Relaxed structures from a DFT study of Mo(OH)N adsorbed on Mo/N-terminated β-Mo2N(001)

They can include metastable forms and reference structures, such as a clean host or a free molecule. Learned potentials proposed many of the starting structures, and made any amorphous part.

A slab (HMo73N37O), relaxed in rev-vdW-DF2 with the first 72 atoms held:
112
Lattice="12.0037 0 0 -3.0009 9.0027 0 0 0 27.5" pbc="T T F"
Mo 1.511 1.5 6
Mo 7.512 1.5 6
Mo -1.49 4.501 6
Mo 4.511 4.501 6
Mo 1.51 7.502 6
Mo 7.512 7.502 6
N 0.01 0 6.094
N 6.012 0 6.094
N 3.011 3.001 6.094
N 9.013 3.001 6.094
N 0.01 6.002 6.094
N 6.012 6.002 6.094
Mo 4.511 1.5 6.189
Mo 10.513 1.5 6.189
Mo 1.511 4.501 6.189
Mo 7.512 4.501 6.189
Mo -1.49 7.502 6.189
Mo 4.511 7.502 6.189
Mo 3.011 0 7.997
Mo 9.013 0 7.997
Mo 0.01 3.001 7.997
Mo 6.012 3.001 7.997
Mo 3.011 6.002 7.997
Mo 9.013 6.002 7.997
N 1.511 1.5 8.091
N 7.512 1.5 8.091
N -1.49 4.501 8.091
N 4.511 4.501 8.091
N 1.51 7.502 8.091
N 7.512 7.502 8.091
Mo 0.01 0 8.185
Mo 6.012 0 8.185
Mo 3.011 3.001 8.185
Mo 9.013 3.001 8.185
Mo 0.01 6.002 8.185
Mo 6.012 6.002 8.185
Mo 4.511 1.5 9.993
Mo 10.513 1.5 9.993
Mo 1.511 4.501 9.993
Mo 7.512 4.501 9.993
Mo -1.49 7.502 9.993
Mo 4.511 7.502 9.993
N 3.011 0 10.088
N 9.013 0 10.088
N 0.01 3.001 10.088
N 6.012 3.001 10.088
N 3.011 6.002 10.088
N 9.013 6.002 10.088
Mo 1.511 1.5 10.182
Mo 7.512 1.5 10.182
Mo -1.49 4.501 10.182
Mo 4.511 4.501 10.182
Mo 1.51 7.502 10.182
Mo 7.512 7.502 10.182
Mo 0.01 0 11.99
Mo 6.012 0 11.99
Mo 3.011 3.001 11.99
Mo 9.013 3.001 11.99
Mo 0.01 6.002 11.99
Mo 6.012 6.002 11.99
N 4.511 1.5 12.084
N 10.513 1.5 12.084
N 1.511 4.501 12.084
N 7.512 4.501 12.084
N -1.49 7.502 12.084
N 4.511 7.502 12.084
Mo 3.011 0 12.178
Mo 9.013 0 12.178
Mo 0.01 3.001 12.178
Mo 6.012 3.001 12.178
Mo 3.011 6.002 12.178
Mo 9.013 6.002 12.178
N 2.989 3.024 14.04
N 2.995 8.998 14.028
N 0.018 0.003 14.059
Mo 7.504 1.476 14.145
N 9.017 2.983 14.051
Mo 4.495 4.52 14.083
N 0.002 6.005 14.064
N 6.016 5.994 14.084
Mo 7.524 7.451 14.141
Mo 1.511 1.513 14.163
Mo 4.498 1.521 14.239
Mo 10.574 1.563 14.229
Mo -1.476 4.486 14.162
Mo 1.536 7.495 14.157
Mo 4.481 7.487 14.238
Mo 1.466 4.47 14.255
Mo 7.514 4.507 14.253
Mo -1.504 7.494 14.264
Mo 0.002 0.004 16.05
Mo 9.032 0.009 16
Mo 2.979 2.935 16.035
Mo 0.019 3.006 15.99
Mo 6.021 2.969 15.962
Mo 9.013 3.052 16.04
Mo 9.021 5.994 15.988
Mo -0.009 8.999 15.983
Mo 5.929 0.003 16.095
N 4.521 4.374 16.141
Mo 0.011 5.998 16.057
Mo 3.134 6.064 16.129
Mo 5.944 6.149 16.156
N 7.532 1.546 16.293
N 1.442 7.501 16.314
N 7.6 7.479 16.308
N 1.478 1.486 16.355
N -1.466 4.491 16.351
N 4.525 6.388 17.657
Mo 4.584 8.208 17.867
O 7.66 0.048 19.579
H 7.77 1.004 19.707

A slab (HMo73N37O), relaxed in rev-vdW-DF2 with the first 72 atoms held:
112
Lattice="12.0037 0 0 -3.0009 9.0027 0 0 0 27.5" pbc="T T F"
Mo 1.511 1.5 6
Mo 7.512 1.5 6
Mo -1.49 4.501 6
Mo 4.511 4.501 6
Mo 1.51 7.502 6
Mo 7.512 7.502 6
N 0.01 0 6.094
N 6.012 0 6.094
N 3.011 3.001 6.094
N 9.013 3.001 6.094
N 0.01 6.002 6.094
N 6.012 6.002 6.094
Mo 4.511 1.5 6.189
Mo 10.513 1.5 6.189
Mo 1.511 4.501 6.189
Mo 7.512 4.501 6.189
Mo -1.49 7.502 6.189
Mo 4.511 7.502 6.189
Mo 3.011 0 7.997
Mo 9.013 0 7.997
Mo 0.01 3.001 7.997
Mo 6.012 3.001 7.997
Mo 3.011 6.002 7.997
Mo 9.013 6.002 7.997
N 1.511 1.5 8.091
N 7.512 1.5 8.091
N -1.49 4.501 8.091
N 4.511 4.501 8.091
N 1.51 7.502 8.091
N 7.512 7.502 8.091
Mo 0.01 0 8.185
Mo 6.012 0 8.185
Mo 3.011 3.001 8.185
Mo 9.013 3.001 8.185
Mo 0.01 6.002 8.185
Mo 6.012 6.002 8.185
Mo 4.511 1.5 9.993
Mo 10.513 1.5 9.993
Mo 1.511 4.501 9.993
Mo 7.512 4.501 9.993
Mo -1.49 7.502 9.993
Mo 4.511 7.502 9.993
N 3.011 0 10.088
N 9.013 0 10.088
N 0.01 3.001 10.088
N 6.012 3.001 10.088
N 3.011 6.002 10.088
N 9.013 6.002 10.088
Mo 1.511 1.5 10.182
Mo 7.512 1.5 10.182
Mo -1.49 4.501 10.182
Mo 4.511 4.501 10.182
Mo 1.51 7.502 10.182
Mo 7.512 7.502 10.182
Mo 0.01 0 11.99
Mo 6.012 0 11.99
Mo 3.011 3.001 11.99
Mo 9.013 3.001 11.99
Mo 0.01 6.002 11.99
Mo 6.012 6.002 11.99
N 4.511 1.5 12.084
N 10.513 1.5 12.084
N 1.511 4.501 12.084
N 7.512 4.501 12.084
N -1.49 7.502 12.084
N 4.511 7.502 12.084
Mo 3.011 0 12.178
Mo 9.013 0 12.178
Mo 0.01 3.001 12.178
Mo 6.012 3.001 12.178
Mo 3.011 6.002 12.178
Mo 9.013 6.002 12.178
N 3.026 2.986 14.043
N 0.021 5.991 14.03
N -2.993 9 14.035
Mo 1.496 1.498 14.076
N 9.004 3.012 14.056
N 6.006 5.998 14.055
Mo 1.504 7.486 14.129
Mo 7.531 7.513 14.142
N 3.014 9 14.054
Mo 4.57 1.542 14.235
Mo 7.5 1.511 14.165
Mo 10.52 1.504 14.248
Mo -1.494 4.535 14.161
Mo 4.515 4.49 14.162
Mo 7.479 4.469 14.246
Mo 1.519 4.484 14.26
Mo -1.505 7.484 14.25
Mo 4.511 7.497 14.264
Mo 8.99 0 15.969
Mo 0.019 2.982 15.961
Mo 3.035 3.028 16.04
Mo 6.018 2.997 15.986
Mo 9.032 2.971 16.045
Mo 3.025 6 15.976
Mo 6.007 5.991 16.049
Mo 6.039 0.006 16.05
Mo 0.001 5.972 16.122
Mo 9.102 6.097 16.073
Mo -0.085 8.913 16.097
N 1.528 1.547 16.192
N 1.568 7.488 16.247
Mo 9.013 8.956 16.205
N 4.534 4.494 16.347
N 10.501 4.457 16.293
N 7.452 7.497 16.27
N 7.511 1.512 16.354
Mo -1.358 7.639 17.909
N -2.714 8.768 18.17
O -0.064 6.09 18.296
H -0.049 5.285 18.838

A slab (HMo73N37O), relaxed in rev-vdW-DF2 with the first 72 atoms held:
112
Lattice="12.0037 0 0 -3.0009 9.0027 0 0 0 27.5" pbc="T T F"
Mo 1.511 1.5 6
Mo 7.512 1.5 6
Mo -1.49 4.501 6
Mo 4.511 4.501 6
Mo 1.51 7.502 6
Mo 7.512 7.502 6
N 0.01 0 6.094
N 6.012 0 6.094
N 3.011 3.001 6.094
N 9.013 3.001 6.094
N 0.01 6.002 6.094
N 6.012 6.002 6.094
Mo 4.511 1.5 6.189
Mo 10.513 1.5 6.189
Mo 1.511 4.501 6.189
Mo 7.512 4.501 6.189
Mo -1.49 7.502 6.189
Mo 4.511 7.502 6.189
Mo 3.011 0 7.997
Mo 9.013 0 7.997
Mo 0.01 3.001 7.997
Mo 6.012 3.001 7.997
Mo 3.011 6.002 7.997
Mo 9.013 6.002 7.997
N 1.511 1.5 8.091
N 7.512 1.5 8.091
N -1.49 4.501 8.091
N 4.511 4.501 8.091
N 1.51 7.502 8.091
N 7.512 7.502 8.091
Mo 0.01 0 8.185
Mo 6.012 0 8.185
Mo 3.011 3.001 8.185
Mo 9.013 3.001 8.185
Mo 0.01 6.002 8.185
Mo 6.012 6.002 8.185
Mo 4.511 1.5 9.993
Mo 10.513 1.5 9.993
Mo 1.511 4.501 9.993
Mo 7.512 4.501 9.993
Mo -1.49 7.502 9.993
Mo 4.511 7.502 9.993
N 3.011 0 10.088
N 9.013 0 10.088
N 0.01 3.001 10.088
N 6.012 3.001 10.088
N 3.011 6.002 10.088
N 9.013 6.002 10.088
Mo 1.511 1.5 10.182
Mo 7.512 1.5 10.182
Mo -1.49 4.501 10.182
Mo 4.511 4.501 10.182
Mo 1.51 7.502 10.182
Mo 7.512 7.502 10.182
Mo 0.01 0 11.99
Mo 6.012 0 11.99
Mo 3.011 3.001 11.99
Mo 9.013 3.001 11.99
Mo 0.01 6.002 11.99
Mo 6.012 6.002 11.99
N 4.511 1.5 12.084
N 10.513 1.5 12.084
N 1.511 4.501 12.084
N 7.512 4.501 12.084
N -1.49 7.502 12.084
N 4.511 7.502 12.084
Mo 3.011 0 12.178
Mo 9.013 0 12.178
Mo 0.01 3.001 12.178
Mo 6.012 3.001 12.178
Mo 3.011 6.002 12.178
Mo 9.013 6.002 12.178
N 0.009 0.004 14.045
N 6.017 0.016 14.036
N 0.013 6.01 14.049
N 2.992 3.018 14.061
N 9.022 2.99 14.069
N 6.022 5.992 14.063
Mo 1.516 7.522 14.101
Mo 7.502 7.513 14.07
Mo 1.496 1.498 14.166
Mo 4.485 1.534 14.241
Mo 7.526 1.458 14.176
Mo 1.442 4.449 14.23
Mo -1.469 4.479 14.162
Mo 4.536 4.523 14.163
Mo 4.531 7.537 14.233
Mo 10.534 1.518 14.262
Mo 7.494 4.481 14.26
Mo -1.478 7.512 14.256
Mo 0.064 0.043 16.042
Mo 0.012 2.995 15.986
Mo 2.995 3.008 16.05
Mo 6.013 3.013 15.985
Mo -0.046 5.978 16.046
Mo 9.044 5.976 15.953
Mo 0.01 9.002 15.966
Mo 6.015 0.065 16.106
Mo 8.993 3.025 16.062
Mo 3.011 6.02 16.07
Mo 5.897 6.061 16.132
N 7.66 7.466 16.129
Mo 5.985 8.858 16.096
N 1.419 7.501 16.213
N 7.539 1.539 16.325
N 4.518 4.423 16.322
N 1.525 1.53 16.362
N -1.482 4.457 16.357
N 5.652 7.437 17.669
Mo 3.873 7.417 17.92
O 5.694 0.029 18.278
H 6.052 0.813 18.735

A slab (HMo73N37O), relaxed in rev-vdW-DF2 with the first 72 atoms held:
112
Lattice="12.0037 0 0 -3.0009 9.0027 0 0 0 27.5" pbc="T T F"
Mo 1.511 1.5 6
Mo 7.512 1.5 6
Mo -1.49 4.501 6
Mo 4.511 4.501 6
Mo 1.51 7.502 6
Mo 7.512 7.502 6
N 0.01 0 6.094
N 6.012 0 6.094
N 3.011 3.001 6.094
N 9.013 3.001 6.094
N 0.01 6.002 6.094
N 6.012 6.002 6.094
Mo 4.511 1.5 6.189
Mo 10.513 1.5 6.189
Mo 1.511 4.501 6.189
Mo 7.512 4.501 6.189
Mo -1.49 7.502 6.189
Mo 4.511 7.502 6.189
Mo 3.011 0 7.997
Mo 9.013 0 7.997
Mo 0.01 3.001 7.997
Mo 6.012 3.001 7.997
Mo 3.011 6.002 7.997
Mo 9.013 6.002 7.997
N 1.511 1.5 8.091
N 7.512 1.5 8.091
N -1.49 4.501 8.091
N 4.511 4.501 8.091
N 1.51 7.502 8.091
N 7.512 7.502 8.091
Mo 0.01 0 8.185
Mo 6.012 0 8.185
Mo 3.011 3.001 8.185
Mo 9.013 3.001 8.185
Mo 0.01 6.002 8.185
Mo 6.012 6.002 8.185
Mo 4.511 1.5 9.993
Mo 10.513 1.5 9.993
Mo 1.511 4.501 9.993
Mo 7.512 4.501 9.993
Mo -1.49 7.502 9.993
Mo 4.511 7.502 9.993
N 3.011 0 10.088
N 9.013 0 10.088
N 0.01 3.001 10.088
N 6.012 3.001 10.088
N 3.011 6.002 10.088
N 9.013 6.002 10.088
Mo 1.511 1.5 10.182
Mo 7.512 1.5 10.182
Mo -1.49 4.501 10.182
Mo 4.511 4.501 10.182
Mo 1.51 7.502 10.182
Mo 7.512 7.502 10.182
Mo 0.01 0 11.99
Mo 6.012 0 11.99
Mo 3.011 3.001 11.99
Mo 9.013 3.001 11.99
Mo 0.01 6.002 11.99
Mo 6.012 6.002 11.99
N 4.511 1.5 12.084
N 10.513 1.5 12.084
N 1.511 4.501 12.084
N 7.512 4.501 12.084
N -1.49 7.502 12.084
N 4.511 7.502 12.084
Mo 3.011 0 12.178
Mo 9.013 0 12.178
Mo 0.01 3.001 12.178
Mo 6.012 3.001 12.178
Mo 3.011 6.002 12.178
Mo 9.013 6.002 12.178
N 9.002 3.01 14.049
N 5.996 6.021 14.048
N -2.979 8.992 14.043
N 6.009 0.003 14.05
Mo 7.51 1.529 14.121
N 3.01 2.996 14.057
N 0.022 5.979 14.053
Mo 7.538 7.506 14.123
Mo 1.506 1.477 14.156
Mo 10.528 1.512 14.243
Mo 4.497 4.512 14.154
Mo 7.51 4.521 14.25
Mo 10.499 4.485 14.16
Mo -1.492 7.479 14.25
Mo 1.521 7.493 14.153
Mo 4.457 7.461 14.249
Mo 4.512 1.503 14.259
Mo 1.548 4.529 14.265
Mo 3.009 0.004 15.98
Mo 5.976 -0.001 16.043
Mo 3.055 3.012 16.05
Mo 6.012 3.008 15.975
Mo 3.01 6.005 15.982
Mo 6.016 5.967 16.037
Mo 9.018 5.996 15.979
Mo 0.009 6.059 16.041
Mo 8.999 0.002 16.136
Mo 11.923 0.075 16.107
Mo 9.105 2.919 16.103
Mo 0.033 3.022 16.068
N 7.443 1.539 16.25
N 1.573 1.485 16.279
N -1.482 4.548 16.29
N 4.505 4.522 16.35
N 7.534 7.438 16.253
N 1.52 7.5 16.348
Mo 10.52 1.458 17.841
N 9.228 0.241 18.085
O -0.073 2.897 18.241
H 0.059 3.694 18.778

A slab (HMo73N37O), relaxed in rev-vdW-DF2 with the first 72 atoms held:
112
Lattice="12.0037 0 0 -3.0009 9.0027 0 0 0 27.5" pbc="T T F"
Mo 1.511 1.5 6
Mo 7.512 1.5 6
Mo -1.49 4.501 6
Mo 4.511 4.501 6
Mo 1.51 7.502 6
Mo 7.512 7.502 6
N 0.01 0 6.094
N 6.012 0 6.094
N 3.011 3.001 6.094
N 9.013 3.001 6.094
N 0.01 6.002 6.094
N 6.012 6.002 6.094
Mo 4.511 1.5 6.189
Mo 10.513 1.5 6.189
Mo 1.511 4.501 6.189
Mo 7.512 4.501 6.189
Mo -1.49 7.502 6.189
Mo 4.511 7.502 6.189
Mo 3.011 0 7.997
Mo 9.013 0 7.997
Mo 0.01 3.001 7.997
Mo 6.012 3.001 7.997
Mo 3.011 6.002 7.997
Mo 9.013 6.002 7.997
N 1.511 1.5 8.091
N 7.512 1.5 8.091
N -1.49 4.501 8.091
N 4.511 4.501 8.091
N 1.51 7.502 8.091
N 7.512 7.502 8.091
Mo 0.01 0 8.185
Mo 6.012 0 8.185
Mo 3.011 3.001 8.185
Mo 9.013 3.001 8.185
Mo 0.01 6.002 8.185
Mo 6.012 6.002 8.185
Mo 4.511 1.5 9.993
Mo 10.513 1.5 9.993
Mo 1.511 4.501 9.993
Mo 7.512 4.501 9.993
Mo -1.49 7.502 9.993
Mo 4.511 7.502 9.993
N 3.011 0 10.088
N 9.013 0 10.088
N 0.01 3.001 10.088
N 6.012 3.001 10.088
N 3.011 6.002 10.088
N 9.013 6.002 10.088
Mo 1.511 1.5 10.182
Mo 7.512 1.5 10.182
Mo -1.49 4.501 10.182
Mo 4.511 4.501 10.182
Mo 1.51 7.502 10.182
Mo 7.512 7.502 10.182
Mo 0.01 0 11.99
Mo 6.012 0 11.99
Mo 3.011 3.001 11.99
Mo 9.013 3.001 11.99
Mo 0.01 6.002 11.99
Mo 6.012 6.002 11.99
N 4.511 1.5 12.084
N 10.513 1.5 12.084
N 1.511 4.501 12.084
N 7.512 4.501 12.084
N -1.49 7.502 12.084
N 4.511 7.502 12.084
Mo 3.011 0 12.178
Mo 9.013 0 12.178
Mo 0.01 3.001 12.178
Mo 6.012 3.001 12.178
Mo 3.011 6.002 12.178
Mo 9.013 6.002 12.178
N -0.005 0.019 14.046
N 9.011 3.004 14.05
Mo 1.535 1.504 14.121
N 3.023 2.993 14.053
Mo -1.492 4.53 14.116
N 0.001 6.013 14.052
N 6.015 5.997 14.061
N 3.024 8.987 14.055
Mo 7.522 1.493 14.16
Mo 1.523 4.513 14.245
Mo 4.507 4.478 14.16
Mo 1.496 7.489 14.154
Mo 7.498 7.514 14.157
Mo 4.514 1.482 14.253
Mo 10.468 1.467 14.253
Mo 7.512 4.503 14.262
Mo -1.492 7.519 14.253
Mo 4.545 7.525 14.26
Mo 3.018 0.006 15.978
Mo 6.016 0.025 16.048
Mo 6.012 2.999 15.98
Mo 8.983 3.002 16.042
Mo 3.01 5.991 16.03
Mo 9.014 6.009 15.971
Mo -2.978 8.965 16.035
Mo 6.007 9.001 15.985
Mo 0.007 3.006 16.064
Mo 2.956 3.091 16.12
Mo 0.107 5.953 16.118
Mo 6.032 6.014 16.057
N 1.534 1.45 16.238
N 10.456 4.539 16.233
N 7.519 1.497 16.344
N 4.566 4.499 16.298
N 1.531 7.542 16.293
N 7.505 7.52 16.341
N 0.239 3.238 18.036
Mo 1.49 4.474 17.958
O 2.197 5.168 19.594
H 2.888 5.844 19.683
